Relaxed structures: F-43m GaAs(100) on R-3m RbTmO2(0001)

6 cells of GaAs(100) on 10 of RbTmO2(0001), with [010] along [1-100]; the film is strained by +4.3% and +0.4% in the plane and −2.1% along its normal. The learned potential PET-MAD placed the film on the substrate, for up to three pairs of terminations. DFT then relaxed up to 6 Å on each side of the interface, with the rest of the substrate held and the rest of the film rigid, and the same atoms of each slab alone.

The interface (48 As, 48 Ga, 60 O, 30 Rb and 30 Tm atoms), relaxed in r2SCAN+rVV10:
216
Lattice="-5.1049 -2.9473 0 8.5082 -14.7366 0 0 0 56" pbc="T T F"
Rb 4.979 -14.812 6.918
Rb 3.277 -11.864 6.918
Rb 1.575 -8.917 6.918
Rb -0.126 -5.969 6.918
Rb -1.828 -3.022 6.918
O 6.743 -15.753 8.766
O 5.041 -12.806 8.766
O 3.34 -9.858 8.766
O 1.638 -6.911 8.766
O -0.064 -3.964 8.766
O 3.443 -15.692 8.871
O 1.742 -12.745 8.871
O 0.04 -9.797 8.871
O -1.662 -6.85 8.871
O -3.363 -3.903 8.871
Tm 6.811 -13.749 9.878
Tm 5.11 -10.801 9.878
Tm 3.408 -7.854 9.878
Tm 1.707 -4.907 9.878
Tm 0.005 -1.959 9.878
Tm 5.092 -16.707 10.026
Tm 3.39 -13.759 10.026
Tm 1.688 -10.812 10.026
Tm -0.013 -7.865 10.026
Tm -1.715 -4.917 10.026
O 8.47 -14.755 11.117
O 6.769 -11.808 11.117
O 5.067 -8.861 11.117
O 3.365 -5.914 11.117
O 1.664 -2.966 11.117
O 5.127 -14.72 11.17
O 3.425 -11.773 11.17
O 1.724 -8.825 11.17
O 0.022 -5.878 11.17
O -1.68 -2.93 11.17
Rb 3.403 -15.719 13.222
Rb 1.702 -12.772 13.222
Rb 5.105 -12.772 13.222
Rb 0 -9.824 13.222
Rb 3.403 -9.824 13.222
Rb -1.702 -6.877 13.222
Rb 1.702 -6.877 13.222
Rb -3.403 -3.93 13.222
Rb 0 -3.93 13.222
Rb -1.702 -0.982 13.222
O 3.403 -13.754 15.328
O 6.806 -13.754 15.328
O 1.702 -10.807 15.328
O 5.105 -10.807 15.328
O 0 -7.859 15.328
O 3.403 -7.86 15.328
O -1.702 -4.912 15.328
O 1.702 -4.912 15.328
O -3.403 -1.965 15.328
O 0 -1.965 15.328
Tm 5.105 -14.737 16.452
Tm 3.403 -11.789 16.452
Tm 6.807 -11.789 16.452
Tm 1.702 -8.842 16.452
Tm 5.105 -8.842 16.452
Tm 0 -5.895 16.452
Tm 3.403 -5.895 16.452
Tm -1.702 -2.947 16.452
Tm 1.702 -2.947 16.452
Tm 0 0 16.452
O 3.403 -15.719 17.575
O 1.702 -12.772 17.575
O 5.105 -12.772 17.575
O 0 -9.824 17.575
O 3.403 -9.824 17.575
O -1.702 -6.877 17.575
O 1.702 -6.877 17.575
O -3.403 -3.93 17.575
O 0 -3.93 17.575
O -1.702 -0.982 17.575
Rb 3.403 -13.754 19.682
Rb 6.806 -13.754 19.682
Rb 1.702 -10.807 19.682
Rb 5.105 -10.807 19.682
Rb 0 -7.859 19.682
Rb 3.403 -7.86 19.682
Rb -1.702 -4.912 19.682
Rb 1.702 -4.912 19.682
Rb -3.403 -1.965 19.682
Rb 0 -1.965 19.682
O 3.432 -17.664 21.8
O 1.73 -14.721 21.802
O 5.081 -14.75 21.751
O 0.031 -11.773 21.8
O 3.379 -11.803 21.752
O 1.679 -8.855 21.75
O -1.674 -8.823 21.801
O -3.373 -5.879 21.801
O -0.024 -5.908 21.752
O -1.724 -2.96 21.751
Tm 5.112 -12.767 22.858
Tm 3.413 -9.821 22.854
Tm 1.71 -6.871 22.856
Tm 0.008 -3.925 22.857
Tm -1.693 -0.976 22.853
Tm 3.389 -15.727 22.982
Tm 1.687 -12.78 22.984
Tm -0.011 -9.831 22.984
Tm -1.717 -6.886 22.981
Tm -3.414 -3.936 22.985
O 3.361 -7.884 23.945
O -0.042 -1.988 23.942
O 6.76 -13.781 23.955
O 3.458 -13.724 24.041
O 1.758 -10.772 24.046
O 5.058 -10.833 23.951
O 0.058 -7.829 24.042
O -1.647 -4.878 24.043
O 1.653 -4.94 23.956
O -3.345 -1.93 24.045
Rb 5.193 -14.684 25.926
Rb 3.493 -11.744 25.929
Rb 1.839 -8.766 25.923
Rb 0.058 -5.864 25.923
Rb -1.569 -2.856 25.926
Ga 2.556 -15.943 29.274
As 7.031 -15.212 29.339
As 3.188 -13.727 29.334
Ga -0.288 -11.011 29.287
As 4.184 -10.278 29.346
Ga -3.115 -6.12 29.296
As 0.34 -8.796 29.362
As 1.358 -5.386 29.37
As -2.486 -3.907 29.363
Ga 5.108 -14.465 30.828
Ga 1.137 -13.479 30.835
Ga 2.267 -9.545 30.841
Ga -4.539 -3.659 30.85
Ga -1.702 -8.567 30.866
Ga -0.566 -4.642 30.851
As 4.532 -16.423 32.242
As 5.679 -12.5 32.237
As 1.699 -11.514 32.242
As 2.842 -7.59 32.255
As -1.138 -6.601 32.258
As 0.003 -2.676 32.251
Ga 2.551 -15.936 33.635
Ga 3.69 -12.008 33.626
Ga -0.279 -11.027 33.639
Ga 0.853 -7.095 33.634
Ga -3.121 -6.111 33.641
Ga -1.988 -2.182 33.629
As 7.091 -14.954 35.013
As 3.121 -13.972 35.013
As 4.255 -10.042 35.013
As 0.285 -9.06 35.013
As 1.419 -5.13 35.013
As -2.551 -4.147 35.013
Ga 5.106 -14.463 36.396
Ga 1.135 -13.481 36.396
Ga 2.27 -9.551 36.396
Ga -1.701 -8.568 36.396
Ga -0.566 -4.639 36.396
Ga -4.537 -3.656 36.396
As 4.539 -16.428 37.778
As 5.673 -12.498 37.778
As 1.703 -11.516 37.778
As 2.837 -7.586 37.778
As -1.133 -6.604 37.778
As 0.001 -2.674 37.778
Ga 2.553 -15.937 39.16
Ga 3.688 -12.007 39.16
Ga -0.283 -11.025 39.16
Ga 0.852 -7.095 39.16
Ga -3.119 -6.112 39.16
Ga -1.984 -2.183 39.16
As 7.091 -14.954 40.543
As 3.121 -13.972 40.543
As 4.255 -10.042 40.543
As 0.285 -9.06 40.543
As 1.419 -5.13 40.543
As -2.551 -4.147 40.543
Ga 5.106 -14.463 41.925
Ga 1.135 -13.481 41.925
Ga 2.27 -9.551 41.925
Ga -1.701 -8.568 41.925
Ga -0.566 -4.639 41.925
Ga -4.537 -3.656 41.925
As 4.539 -16.428 43.307
As 5.673 -12.498 43.307
As 1.703 -11.516 43.307
As 2.837 -7.586 43.307
As -1.133 -6.604 43.307
As 0.001 -2.674 43.307
Ga 2.553 -15.937 44.69
Ga 3.688 -12.007 44.69
Ga -0.283 -11.025 44.69
Ga 0.852 -7.095 44.69
Ga -3.119 -6.112 44.69
Ga -1.984 -2.183 44.69
As 7.093 -14.951 46.064
As 3.113 -13.971 46.062
As 4.257 -10.039 46.064
As 0.277 -9.059 46.062
As 1.421 -5.127 46.064
As -2.559 -4.147 46.062
Ga 5.101 -14.46 47.471
Ga 1.134 -13.473 47.488
Ga 2.265 -9.548 47.471
Ga -1.702 -8.561 47.488
Ga -0.571 -4.635 47.471
Ga -4.538 -3.649 47.488
As 4.297 -16.347 48.957
As 5.913 -12.566 48.955
Ga 3.687 -11.999 49.041
As 1.461 -11.434 48.957
As 3.077 -7.653 48.955
Ga 0.85 -7.087 49.041
As -1.375 -6.522 48.957
As 0.241 -2.741 48.955
Ga -1.986 -2.175 49.041

The strained slab of F-43m GaAs(100) alone (48 As and 48 Ga atoms), relaxed in r2SCAN+rVV10:
96
Lattice="-5.1049 -2.9473 0 8.5082 -14.7366 0 0 0 33.6" pbc="T T F"
Ga 2.553 -15.936 6.871
Ga -0.282 -11.025 6.869
Ga -3.12 -6.112 6.872
As 7.034 -15.194 6.99
As 3.175 -13.73 6.988
As 4.198 -10.283 6.988
As 0.34 -8.819 6.987
As 1.362 -5.371 6.991
As -2.498 -3.906 6.989
Ga 5.104 -14.462 8.474
Ga 1.134 -13.48 8.489
Ga 2.269 -9.55 8.473
Ga -1.7 -8.569 8.489
Ga -0.568 -4.639 8.474
Ga -4.539 -3.656 8.49
As 4.541 -16.425 9.89
As 5.667 -12.499 9.889
As 1.706 -11.513 9.889
As 2.831 -7.588 9.889
As -1.13 -6.602 9.89
As -0.005 -2.676 9.89
Ga 2.551 -15.936 11.267
Ga 3.686 -12.006 11.272
Ga -0.284 -11.024 11.267
Ga 0.851 -7.094 11.272
Ga -3.12 -6.112 11.267
Ga -1.986 -2.182 11.272
As 7.088 -14.953 12.652
As 3.117 -13.971 12.652
As 4.252 -10.041 12.652
As 0.281 -9.058 12.652
As 1.416 -5.129 12.652
As -2.555 -4.146 12.652
Ga 5.103 -14.462 14.035
Ga 1.132 -13.479 14.035
Ga 2.267 -9.55 14.035
Ga -1.704 -8.567 14.035
Ga -0.57 -4.637 14.035
Ga -4.54 -3.655 14.035
As 4.535 -16.427 15.417
As 5.67 -12.497 15.417
As 1.699 -11.514 15.417
As 2.834 -7.585 15.417
As -1.137 -6.602 15.417
As -0.002 -2.672 15.417
Ga 2.55 -15.935 16.799
Ga 3.685 -12.006 16.799
Ga -0.286 -11.023 16.799
Ga 0.848 -7.093 16.799
Ga -3.122 -6.111 16.799
Ga -1.988 -2.181 16.799
As 7.088 -14.953 18.182
As 3.117 -13.971 18.182
As 4.252 -10.041 18.182
As 0.281 -9.058 18.182
As 1.416 -5.129 18.182
As -2.555 -4.146 18.182
Ga 5.103 -14.462 19.564
Ga 1.132 -13.479 19.564
Ga 2.267 -9.55 19.564
Ga -1.704 -8.567 19.564
Ga -0.57 -4.637 19.564
Ga -4.54 -3.655 19.564
As 4.535 -16.427 20.946
As 5.67 -12.497 20.946
As 1.699 -11.514 20.946
As 2.834 -7.585 20.946
As -1.137 -6.602 20.946
As -0.002 -2.672 20.946
Ga 2.55 -15.935 22.329
Ga 3.685 -12.006 22.329
Ga -0.286 -11.023 22.329
Ga 0.848 -7.093 22.329
Ga -3.122 -6.111 22.329
Ga -1.988 -2.181 22.329
As 7.09 -14.95 23.703
As 3.109 -13.97 23.701
As 4.254 -10.037 23.703
As 0.273 -9.058 23.701
As 1.418 -5.125 23.703
As -2.563 -4.146 23.701
Ga 5.098 -14.458 25.11
Ga 1.131 -13.472 25.127
Ga 2.262 -9.546 25.11
Ga -1.705 -8.56 25.127
Ga -0.575 -4.634 25.11
Ga -4.541 -3.648 25.127
As 4.294 -16.345 26.596
As 5.91 -12.564 26.595
As 1.458 -11.433 26.596
As 3.074 -7.652 26.595
As -1.378 -6.521 26.596
As 0.237 -2.74 26.595
Ga 3.683 -11.998 26.68
Ga 0.847 -7.086 26.68
Ga -1.989 -2.173 26.68

The interface (48 As, 48 Ga, 60 O, 30 Rb and 30 Tm atoms), relaxed in r2SCAN+rVV10:
216
Lattice="-5.1049 -2.9473 0 8.5082 -14.7366 0 0 0 57.6" pbc="T T F"
Rb 4.979 -14.812 6.912
Rb 3.277 -11.864 6.912
Rb 1.575 -8.917 6.912
Rb -0.126 -5.969 6.912
Rb -1.828 -3.022 6.912
O 6.743 -15.753 8.76
O 5.041 -12.806 8.76
O 3.34 -9.858 8.76
O 1.638 -6.911 8.76
O -0.064 -3.964 8.76
O 3.443 -15.692 8.865
O 1.742 -12.745 8.865
O 0.04 -9.797 8.865
O -1.662 -6.85 8.865
O -3.363 -3.903 8.865
Tm 6.811 -13.749 9.871
Tm 5.11 -10.801 9.871
Tm 3.408 -7.854 9.871
Tm 1.707 -4.907 9.871
Tm 0.005 -1.959 9.871
Tm 5.092 -16.707 10.019
Tm 3.39 -13.759 10.019
Tm 1.688 -10.812 10.019
Tm -0.013 -7.865 10.019
Tm -1.715 -4.917 10.019
O 8.47 -14.755 11.111
O 6.769 -11.808 11.111
O 5.067 -8.861 11.111
O 3.365 -5.914 11.111
O 1.664 -2.966 11.111
O 5.127 -14.72 11.163
O 3.425 -11.773 11.163
O 1.724 -8.825 11.163
O 0.022 -5.878 11.163
O -1.68 -2.93 11.163
Rb 3.403 -15.719 13.215
Rb 1.702 -12.772 13.215
Rb 5.105 -12.772 13.215
Rb 0 -9.824 13.215
Rb 3.403 -9.824 13.215
Rb -1.702 -6.877 13.215
Rb 1.702 -6.877 13.215
Rb -3.403 -3.93 13.215
Rb 0 -3.93 13.215
Rb -1.702 -0.982 13.215
O 3.403 -13.754 15.322
O 6.806 -13.754 15.322
O 1.702 -10.807 15.322
O 5.105 -10.807 15.322
O 0 -7.859 15.322
O 3.403 -7.86 15.322
O -1.702 -4.912 15.322
O 1.702 -4.912 15.322
O -3.403 -1.965 15.322
O 0 -1.965 15.322
Tm 5.105 -14.737 16.445
Tm 3.403 -11.789 16.445
Tm 6.807 -11.789 16.445
Tm 1.702 -8.842 16.445
Tm 5.105 -8.842 16.445
Tm 0 -5.895 16.445
Tm 3.403 -5.895 16.445
Tm -1.702 -2.947 16.445
Tm 1.702 -2.947 16.445
Tm 0 0 16.445
O 3.403 -15.719 17.568
O 1.702 -12.772 17.568
O 5.105 -12.772 17.568
O 0 -9.824 17.568
O 3.403 -9.824 17.568
O -1.702 -6.877 17.568
O 1.702 -6.877 17.568
O -3.403 -3.93 17.568
O 0 -3.93 17.568
O -1.702 -0.982 17.568
Rb 3.403 -13.754 19.675
Rb 6.806 -13.754 19.675
Rb 1.702 -10.807 19.675
Rb 5.105 -10.807 19.675
Rb 0 -7.859 19.675
Rb 3.403 -7.86 19.675
Rb -1.702 -4.912 19.675
Rb 1.702 -4.912 19.675
Rb -3.403 -1.965 19.675
Rb 0 -1.965 19.675
O 5.087 -14.75 21.737
O 3.386 -11.802 21.735
O 1.68 -8.852 21.739
O -0.019 -5.91 21.739
O -1.721 -2.958 21.736
O 1.74 -14.72 21.788
O 0.034 -11.767 21.787
O -1.67 -8.825 21.794
O -3.368 -5.876 21.788
O -5.071 -2.927 21.791
Tm 5.12 -12.769 22.845
Tm 3.413 -9.816 22.846
Tm 0.012 -3.925 22.845
Tm 1.713 -6.873 22.858
Tm -1.69 -0.976 22.851
Tm 3.397 -15.725 22.981
Tm 1.699 -12.774 22.981
Tm -0.008 -9.831 22.982
Tm -1.71 -6.883 22.981
Tm -3.407 -3.933 22.983
O 6.763 -13.78 23.932
O 5.068 -10.829 23.911
O 3.36 -7.89 23.934
O 1.657 -4.936 23.928
O -0.039 -1.99 23.92
O 3.469 -13.72 24.019
O 1.766 -10.77 24.016
O 0.06 -7.827 24.027
O -1.639 -4.874 24.016
O -3.337 -1.929 24.024
Rb 3.568 -11.707 25.928
Rb 5.185 -14.694 25.969
Rb 1.784 -8.797 25.977
Rb 0.08 -5.839 25.95
Rb -1.541 -2.858 25.955
As -4.758 -3.096 27.835
As 0.917 -12.918 27.883
As -1.943 -8.292 27.855
Ga 7.41 -14.597 29.671
Ga 2.349 -13.38 29.687
Ga 4.566 -9.684 29.701
Ga -0.474 -8.483 29.684
Ga 1.757 -4.789 29.66
Ga -3.336 -3.555 29.656
As 3.474 -11.543 30.925
As 0.617 -6.617 30.907
As -2.2 -1.72 30.898
As 2.325 -15.466 30.987
As -0.499 -10.553 31.004
As -3.335 -5.645 30.965
Ga 4.344 -15.94 32.347
Ga -0.238 -2.23 32.345
Ga 5.435 -12.05 32.37
Ga 1.507 -11.028 32.368
Ga 2.589 -7.129 32.354
Ga -1.337 -6.107 32.355
As 0.917 -13.011 33.729
As -1.925 -8.093 33.72
As -4.755 -3.19 33.713
As 4.885 -13.999 33.758
As 2.05 -9.076 33.756
As -0.786 -4.166 33.757
Ga 6.871 -14.484 35.122
Ga 2.901 -13.502 35.122
Ga 4.035 -9.572 35.122
Ga 0.065 -8.589 35.122
Ga 1.199 -4.66 35.122
Ga -2.771 -3.677 35.122
As 2.334 -15.466 36.504
As 3.468 -11.537 36.504
As -0.502 -10.554 36.504
As 0.632 -6.624 36.504
As -3.338 -5.642 36.504
As -2.204 -1.712 36.504
Ga 4.319 -15.958 37.887
Ga 5.454 -12.028 37.887
Ga 1.483 -11.045 37.887
Ga 2.617 -7.116 37.887
Ga -1.353 -6.133 37.887
Ga -0.219 -2.204 37.887
As 4.886 -13.993 39.269
As 0.916 -13.01 39.269
As 2.05 -9.081 39.269
As -1.92 -8.098 39.269
As -0.786 -4.168 39.269
As -4.756 -3.186 39.269
Ga 6.871 -14.484 40.651
Ga 2.901 -13.502 40.651
Ga 4.035 -9.572 40.651
Ga 0.065 -8.589 40.651
Ga 1.199 -4.66 40.651
Ga -2.771 -3.677 40.651
As 2.334 -15.466 42.034
As 3.468 -11.537 42.034
As -0.502 -10.554 42.034
As 0.632 -6.624 42.034
As -3.338 -5.642 42.034
As -2.204 -1.712 42.034
Ga 4.319 -15.958 43.416
Ga 5.454 -12.028 43.416
Ga 1.483 -11.045 43.416
Ga 2.617 -7.116 43.416
Ga -1.353 -6.133 43.416
Ga -0.219 -2.204 43.416
As 4.886 -13.993 44.798
As 0.916 -13.01 44.798
As 2.05 -9.081 44.798
As -1.92 -8.098 44.798
As -0.786 -4.168 44.798
As -4.756 -3.186 44.798
Ga 6.896 -14.48 46.181
Ga 2.876 -13.502 46.187
Ga 4.06 -9.568 46.181
Ga 0.04 -8.59 46.187
Ga 1.223 -4.656 46.181
Ga -2.796 -3.678 46.187
As 2.33 -15.467 47.61
As 3.467 -11.532 47.565
As -0.506 -10.554 47.61
As 0.631 -6.62 47.565
As -3.342 -5.642 47.61
As -2.205 -1.708 47.565
Ga 4.465 -15.447 48.867
Ga 5.306 -12.528 48.865
Ga 1.629 -10.535 48.867
Ga 2.47 -7.615 48.865
Ga -1.207 -5.623 48.867
Ga -0.366 -2.703 48.865
As 4.836 -13.969 50.636
As 1.999 -9.057 50.636
As -0.837 -4.145 50.636

The strained slab of F-43m GaAs(100) alone (48 As and 48 Ga atoms), relaxed in r2SCAN+rVV10:
96
Lattice="-5.1049 -2.9473 0 8.5082 -14.7366 0 0 0 35.84" pbc="T T F"
As 0.913 -13.063 6.547
As -1.923 -8.148 6.547
As -4.754 -3.215 6.546
Ga 7.414 -14.605 8.315
Ga 2.385 -13.366 8.314
Ga 4.579 -9.692 8.315
Ga -0.452 -8.453 8.315
Ga 1.742 -4.78 8.316
Ga -3.288 -3.542 8.314
As 2.351 -15.461 9.63
As 3.476 -11.528 9.577
As -0.484 -10.548 9.63
As 0.64 -6.616 9.577
As -3.322 -5.636 9.63
As -2.194 -1.705 9.577
Ga 4.346 -15.937 11.012
Ga 5.451 -12.041 11.005
Ga 1.51 -11.025 11.013
Ga 2.615 -7.13 11.005
Ga -1.327 -6.112 11.013
Ga -0.222 -2.217 11.006
As 4.898 -13.987 12.405
As 0.926 -13.008 12.387
As 2.062 -9.075 12.405
As -1.91 -8.095 12.387
As -0.774 -4.163 12.405
As -4.746 -3.183 12.387
Ga 6.882 -14.478 13.776
Ga 2.912 -13.496 13.776
Ga 4.046 -9.566 13.776
Ga 0.076 -8.584 13.776
Ga 1.21 -4.654 13.776
Ga -2.76 -3.672 13.776
As 2.345 -15.461 15.158
As 3.479 -11.531 15.158
As -0.491 -10.549 15.158
As 0.643 -6.619 15.158
As -3.327 -5.636 15.158
As -2.193 -1.707 15.158
Ga 4.33 -15.952 16.541
Ga 5.465 -12.022 16.541
Ga 1.494 -11.04 16.541
Ga 2.628 -7.11 16.541
Ga -1.342 -6.128 16.541
Ga -0.208 -2.198 16.541
As 4.897 -13.987 17.923
As 0.927 -13.005 17.923
As 2.061 -9.075 17.923
As -1.909 -8.093 17.923
As -0.775 -4.163 17.923
As -4.745 -3.18 17.923
Ga 6.882 -14.478 19.305
Ga 2.912 -13.496 19.305
Ga 4.046 -9.566 19.305
Ga 0.076 -8.584 19.305
Ga 1.21 -4.654 19.305
Ga -2.76 -3.672 19.305
As 2.345 -15.461 20.688
As 3.479 -11.531 20.688
As -0.491 -10.549 20.688
As 0.643 -6.619 20.688
As -3.327 -5.636 20.688
As -2.193 -1.707 20.688
Ga 4.33 -15.952 22.07
Ga 5.465 -12.022 22.07
Ga 1.494 -11.04 22.07
Ga 2.628 -7.11 22.07
Ga -1.342 -6.128 22.07
Ga -0.208 -2.198 22.07
As 4.897 -13.987 23.452
As 0.927 -13.005 23.452
As 2.061 -9.075 23.452
As -1.909 -8.093 23.452
As -0.775 -4.163 23.452
As -4.745 -3.18 23.452
Ga 6.907 -14.475 24.835
Ga 2.887 -13.496 24.841
Ga 4.071 -9.562 24.835
Ga 0.051 -8.584 24.841
Ga 1.234 -4.65 24.835
Ga -2.785 -3.672 24.841
As 3.478 -11.527 26.219
As 0.642 -6.615 26.219
As -2.194 -1.702 26.219
As 2.341 -15.461 26.264
As -0.495 -10.549 26.264
As -3.331 -5.636 26.264
Ga 4.476 -15.442 27.522
Ga 5.317 -12.522 27.519
Ga 1.64 -10.53 27.522
Ga 2.481 -7.61 27.519
Ga -1.196 -5.617 27.522
Ga -0.355 -2.698 27.519
As 4.847 -13.964 29.291
As 2.01 -9.052 29.291
As -0.826 -4.139 29.291
